Relaxed crystal structures

VSbP (I4/mmm), relaxed in r2SCAN+rVV10:
{"group": "I4/mmm", "cell": {"a": 3.11, "c": 23.948}, "sites": [["V", "4e", 0, 0, 0.2155], ["Sb", "4e", 0, 0, 0.437], ["P", "4e", 0, 0, 0.3228]]}

VSbP (C2/m), relaxed in r2SCAN+rVV10:
{"group": "C2/m", "cell": {"a": 9.362, "b": 3.351, "c": 7.645, "beta": 117.84}, "sites": [["V", "4i", 0.1381, 0, 0.1673], ["P", "4i", 0.406, 0, 0.0934], ["Sb", "4i", 0.1579, 0, 0.5593]]}

VSbP (Pmn21), relaxed in r2SCAN+rVV10:
{"group": "Pmn2_1", "cell": {"a": 3.304, "b": 6.373, "c": 5.647}, "sites": [["V", "2a", 0, 0.7914, 0], ["P", "2a", 0, 0.1182, 0.2157], ["Sb", "2a", 0, 0.369, 0.861]]}

VSbP (Pmma), relaxed in r2SCAN+rVV10:
{"group": "Pmma", "cell": {"a": 6.019, "b": 3.179, "c": 18.228}, "sites": [["V", "2a", 0, 0, 0], ["V", "4j", 0.0017, 0.5, 0.1543], ["P", "2f", 0.25, 0.5, 0.0529], ["P", "2e", 0.25, 0, 0.896], ["P", "2e", 0.25, 0, 0.2082], ["Sb", "2f", 0.25, 0.5, 0.7032], ["Sb", "2f", 0.25, 0.5, 0.3491], ["Sb", "2f", 0.25, 0.5, 0.5121]]}

VSbP (Pmma), relaxed in r2SCAN+rVV10:
{"group": "Pmma", "cell": {"a": 6.055, "b": 3.227, "c": 17.458}, "sites": [["V", "2a", 0, 0, 0], ["V", "4j", 0.0017, 0.5, 0.162], ["P", "2f", 0.25, 0.5, 0.056], ["P", "2e", 0.25, 0, 0.8955], ["P", "2e", 0.25, 0, 0.2255], ["Sb", "2e", 0.25, 0, 0.7369], ["Sb", "2e", 0.25, 0, 0.3819], ["Sb", "2e", 0.25, 0, 0.5703]]}

VSbP (P2/m), relaxed in r2SCAN+rVV10:
{"group": "P2/m", "cell": {"a": 6.202, "b": 3.146, "c": 17.7, "beta": 98.45}, "sites": [["V", "1a", 0, 0, 0], ["V", "1d", 0.5, 0, 0], ["V", "2n", 0.072, 0.5, 0.1582], ["V", "2n", 0.5611, 0.5, 0.1566], ["P", "2n", 0.2715, 0.5, 0.0533], ["P", "2m", 0.7957, 0, 0.107], ["P", "2m", 0.3419, 0, 0.2144], ["Sb", "2n", 0.857, 0.5, 0.2979], ["Sb", "2n", 0.3188, 0.5, 0.365], ["Sb", "2n", 0.7692, 0.5, 0.4713]]}

VSbP (P2), relaxed in r2SCAN+rVV10:
{"group": "P2", "cell": {"a": 4.427, "b": 23.342, "c": 4.442, "beta": 90.35}, "sites": [["V", "1a", 0, 0, 0], ["V", "1b", 0, 0.2254, 0.5], ["V", "1c", 0.5, 0.2254, 0], ["V", "1d", 0.5, 0.9996, 0.5], ["V", "2e", 0.2496, 0.1116, 0.2502], ["V", "2e", 0.2506, 0.3393, 0.7518], ["Sb", "2e", 0.2457, 0.7611, 0.2813], ["Sb", "2e", 0.249, 0.4922, 0.2788], ["Sb", "2e", 0.2508, 0.6338, 0.2154], ["Sb", "2e", 0.2666, 0.8992, 0.2305], ["P", "1a", 0, 0.2631, 0], ["P", "1b", 0, 0.0344, 0.5], ["P", "1c", 0.5, 0.0349, 0], ["P", "1d", 0.5, 0.2632, 0.5], ["P", "2e", 0.2495, 0.3811, 0.2531], ["P", "2e", 0.2501, 0.1492, 0.75]]}

VSbP (Pmm2), relaxed in r2SCAN+rVV10:
{"group": "Pmm2", "cell": {"a": 3.127, "b": 3.125, "c": 148.95}, "sites": [["P", "1d", 0.5, 0.5, 0.9994], ["P", "1c", 0.5, 0, 0.0178], ["P", "1a", 0, 0, 0.0356], ["P", "1b", 0, 0.5, 0.0535], ["P", "1d", 0.5, 0.5, 0.0713], ["P", "1c", 0.5, 0, 0.0891], ["P", "1a", 0, 0, 0.107], ["P", "1b", 0, 0.5, 0.1248], ["P", "1d", 0.5, 0.5, 0.1427], ["P", "1c", 0.5, 0, 0.1605], ["P", "1a", 0, 0, 0.1783], ["P", "1b", 0, 0.5, 0.1962], ["P", "1d", 0.5, 0.5, 0.214], ["P", "1c", 0.5, 0, 0.2319], ["P", "1a", 0, 0, 0.2497], ["P", "1b", 0, 0.5, 0.2675], ["P", "1d", 0.5, 0.5, 0.2854], ["P", "1c", 0.5, 0, 0.3032], ["P", "1a", 0, 0, 0.3211], ["P", "1b", 0, 0.5, 0.3389], ["P", "1d", 0.5, 0.5, 0.3567], ["P", "1c", 0.5, 0, 0.3746], ["P", "1a", 0, 0, 0.3924], ["P", "1b", 0, 0.5, 0.4102], ["P", "1d", 0.5, 0.5, 0.4281], ["P", "1c", 0.5, 0, 0.4461], ["V", "1a", 0, 0, 0.0059], ["V", "1b", 0, 0.5, 0.0237], ["V", "1d", 0.5, 0.5, 0.0415], ["V", "1c", 0.5, 0, 0.0594], ["V", "1a", 0, 0, 0.0772], ["V", "1b", 0, 0.5, 0.0951], ["V", "1d", 0.5, 0.5, 0.1129], ["V", "1c", 0.5, 0, 0.1307], ["V", "1a", 0, 0, 0.1486], ["V", "1b", 0, 0.5, 0.1664], ["V", "1d", 0.5, 0.5, 0.1842], ["V", "1c", 0.5, 0, 0.2021], ["V", "1a", 0, 0, 0.2199], ["V", "1b", 0, 0.5, 0.2378], ["V", "1d", 0.5, 0.5, 0.2556], ["V", "1c", 0.5, 0, 0.2734], ["V", "1a", 0, 0, 0.2913], ["V", "1b", 0, 0.5, 0.3091], ["V", "1d", 0.5, 0.5, 0.327], ["V", "1c", 0.5, 0, 0.3448], ["V", "1a", 0, 0, 0.3626], ["V", "1b", 0, 0.5, 0.3805], ["V", "1d", 0.5, 0.5, 0.3983], ["V", "1c", 0.5, 0, 0.4161], ["V", "1a", 0, 0, 0.434], ["V", "1b", 0, 0.5, 0.4516], ["Sb", "1d", 0.5, 0.5, 0.4674], ["Sb", "1d", 0.5, 0.5, 0.4886], ["Sb", "1d", 0.5, 0.5, 0.5088], ["Sb", "1d", 0.5, 0.5, 0.5297], ["Sb", "1d", 0.5, 0.5, 0.5499], ["Sb", "1d", 0.5, 0.5, 0.5706], ["Sb", "1d", 0.5, 0.5, 0.5911], ["Sb", "1d", 0.5, 0.5, 0.6116], ["Sb", "1d", 0.5, 0.5, 0.6321], ["Sb", "1d", 0.5, 0.5, 0.6527], ["Sb", "1d", 0.5, 0.5, 0.6732], ["Sb", "1d", 0.5, 0.5, 0.6937], ["Sb", "1d", 0.5, 0.5, 0.7143], ["Sb", "1d", 0.5, 0.5, 0.7347], ["Sb", "1d", 0.5, 0.5, 0.7553], ["Sb", "1d", 0.5, 0.5, 0.7758], ["Sb", "1d", 0.5, 0.5, 0.7963], ["Sb", "1d", 0.5, 0.5, 0.8169], ["Sb", "1d", 0.5, 0.5, 0.8373], ["Sb", "1d", 0.5, 0.5, 0.858], ["Sb", "1d", 0.5, 0.5, 0.8783], ["Sb", "1d", 0.5, 0.5, 0.8991], ["Sb", "1d", 0.5, 0.5, 0.9194], ["Sb", "1d", 0.5, 0.5, 0.9402], ["Sb", "1d", 0.5, 0.5, 0.9603], ["Sb", "1d", 0.5, 0.5, 0.9819]]}

VSbP (P1), relaxed in r2SCAN+rVV10:
{"group": "P1", "cell": {"a": 4.457, "b": 4.437, "c": 75.12, "alpha": 90.6, "beta": 88.66, "gamma": 89.85}, "sites": [["P", "1a", 0.5, 0, 0.9988], ["P", "1a", -0.0061, 0.5019, 0.9994], ["P", "1a", 0.2321, 0.7561, 0.0351], ["P", "1a", 0.7326, 0.2569, 0.0351], ["P", "1a", 0.9684, 0.0127, 0.0702], ["P", "1a", 0.4684, 0.5127, 0.0702], ["P", "1a", 0.2045, 0.2689, 0.1054], ["P", "1a", 0.7045, 0.769, 0.1054], ["P", "1a", 0.4406, 0.0251, 0.1405], ["P", "1a", 0.9406, 0.5251, 0.1405], ["P", "1a", 0.1767, 0.7814, 0.1757], ["P", "1a", 0.6767, 0.2814, 0.1757], ["P", "1a", 0.9129, 0.0375, 0.2109], ["P", "1a", 0.4129, 0.5375, 0.2109], ["P", "1a", 0.149, 0.2937, 0.246], ["P", "1a", 0.649, 0.7937, 0.246], ["P", "1a", 0.3851, 0.0499, 0.2812], ["P", "1a", 0.8851, 0.5499, 0.2812], ["P", "1a", 0.1212, 0.8061, 0.3164], ["P", "1a", 0.6212, 0.3061, 0.3164], ["P", "1a", 0.8574, 0.0623, 0.3516], ["P", "1a", 0.3574, 0.5623, 0.3516], ["P", "1a", 0.0935, 0.3186, 0.3868], ["P", "1a", 0.5936, 0.8186, 0.3868], ["P", "1a", 0.3292, 0.0744, 0.4223], ["P", "1a", 0.8293, 0.5744, 0.4223], ["V", "1a", 0.9933, 0.0033, 0.0115], ["V", "1a", 0.4919, 0.5022, 0.0115], ["V", "1a", 0.2282, 0.2581, 0.0466], ["V", "1a", 0.7275, 0.7588, 0.0466], ["V", "1a", 0.4639, 0.0147, 0.0817], ["V", "1a", 0.9639, 0.5148, 0.0817], ["V", "1a", 0.2, 0.771, 0.1169], ["V", "1a", 0.7, 0.271, 0.1169], ["V", "1a", 0.9361, 0.0272, 0.1521], ["V", "1a", 0.4361, 0.5272, 0.1521], ["V", "1a", 0.1722, 0.2834, 0.1873], ["V", "1a", 0.6722, 0.7834, 0.1873], ["V", "1a", 0.4083, 0.0396, 0.2224], ["V", "1a", 0.9083, 0.5396, 0.2224], ["V", "1a", 0.1444, 0.7958, 0.2576], ["V", "1a", 0.6444, 0.2958, 0.2576], ["V", "1a", 0.8806, 0.052, 0.2928], ["V", "1a", 0.3806, 0.552, 0.2928], ["V", "1a", 0.1167, 0.3081, 0.328], ["V", "1a", 0.6167, 0.8082, 0.328], ["V", "1a", 0.3528, 0.0643, 0.3631], ["V", "1a", 0.8528, 0.5643, 0.3631], ["V", "1a", 0.0889, 0.8205, 0.3983], ["V", "1a", 0.5891, 0.3209, 0.3984], ["V", "1a", 0.8259, 0.075, 0.4331], ["V", "1a", 0.3238, 0.5772, 0.4331], ["Sb", "1a", 0.1043, 0.8759, 0.4644], ["Sb", "1a", 0.562, 0.3335, 0.4638], ["Sb", "1a", 0.0377, 0.8575, 0.5043], ["Sb", "1a", 0.6026, 0.3768, 0.5067], ["Sb", "1a", 0.1484, 0.8912, 0.5483], ["Sb", "1a", 0.5782, 0.3865, 0.5458], ["Sb", "1a", 0.1107, 0.9007, 0.5873], ["Sb", "1a", 0.6818, 0.4058, 0.5898], ["Sb", "1a", 0.2153, 0.918, 0.6314], ["Sb", "1a", 0.6448, 0.4144, 0.6287], ["Sb", "1a", 0.1817, 0.9259, 0.6703], ["Sb", "1a", 0.7524, 0.4293, 0.6731], ["Sb", "1a", 0.2879, 0.9399, 0.7147], ["Sb", "1a", 0.7174, 0.437, 0.7119], ["Sb", "1a", 0.2523, 0.947, 0.7535], ["Sb", "1a", 0.823, 0.4496, 0.7563], ["Sb", "1a", 0.3591, 0.9592, 0.7979], ["Sb", "1a", 0.7886, 0.4567, 0.7952], ["Sb", "1a", 0.3245, 0.9661, 0.8367], ["Sb", "1a", 0.8959, 0.4684, 0.8396], ["Sb", "1a", 0.4315, 0.9769, 0.8807], ["Sb", "1a", 0.8617, 0.4748, 0.8788], ["Sb", "1a", 0.3954, 0.9829, 0.9193], ["Sb", "1a", -0.0302, 0.485, 0.9225], ["Sb", "1a", 0.5247, 0.9953, 0.9646], ["Sb", "1a", 0.9603, 0.4938, 0.9631]]}

VSbP (Cm), relaxed in r2SCAN+rVV10:
{"group": "Cm", "cell": {"a": 5.646, "b": 3.253, "c": 37.108, "beta": 92.91}, "sites": [["V", "2a", 0, 0, 0], ["V", "2a", 0.0256, 0, 0.0815], ["V", "2a", 0.0537, 0, 0.1631], ["V", "2a", 0.0808, 0, 0.2446], ["V", "2a", 0.1075, 0, 0.3256], ["V", "2a", 0.9707, 0, 0.9183], ["Sb", "2a", 0.1568, 0, 0.4745], ["Sb", "2a", 0.183, 0, 0.5516], ["Sb", "2a", 0.2704, 0, 0.811], ["Sb", "2a", 0.4576, 0, 0.3827], ["Sb", "2a", 0.8992, 0, 0.6434], ["Sb", "2a", 0.9246, 0, 0.7203], ["P", "2a", 0.2921, 0, 0.8797], ["P", "2a", 0.3457, 0, 0.0406], ["P", "2a", 0.4006, 0, 0.2041], ["P", "2a", 0.6522, 0, 0.9594], ["P", "2a", 0.7065, 0, 0.1222], ["P", "2a", 0.7615, 0, 0.2868]]}

VSbP (Immm), relaxed in r2SCAN+rVV10:
{"group": "Immm", "cell": {"a": 3.116, "b": 3.126, "c": 92.842}, "sites": [["V", "4i", 0, 0, 0.1554], ["V", "4i", 0, 0, 0.2871], ["V", "4j", 0.5, 0, 0.1841], ["V", "4j", 0.5, 0, 0.2589], ["Sb", "4i", 0, 0, 0.3832], ["Sb", "4i", 0, 0, 0.418], ["Sb", "4i", 0, 0, 0.4499], ["Sb", "4i", 0, 0, 0.4839], ["P", "4i", 0, 0, 0.2033], ["P", "4i", 0, 0, 0.3552], ["P", "4j", 0.5, 0, 0.232], ["P", "4j", 0.5, 0, 0.3255]]}
